Relaxed crystal structures

Pr5Si4 (P41212), no spin, relaxed in r2SCAN:
{"group": "P4_12_12", "cell": {"a": 7.963, "c": 15.344}, "sites": [["Pr", "4a", 0.1924, 0.1924, 0], ["Pr", "8b", 0.0106, 0.6202, 0.6965], ["Pr", "8b", 0.0196, 0.1254, 0.6257], ["Si", "8b", 0.0797, 0.2876, 0.8091], ["Si", "8b", 0.171, 0.8052, 0.9528]]}
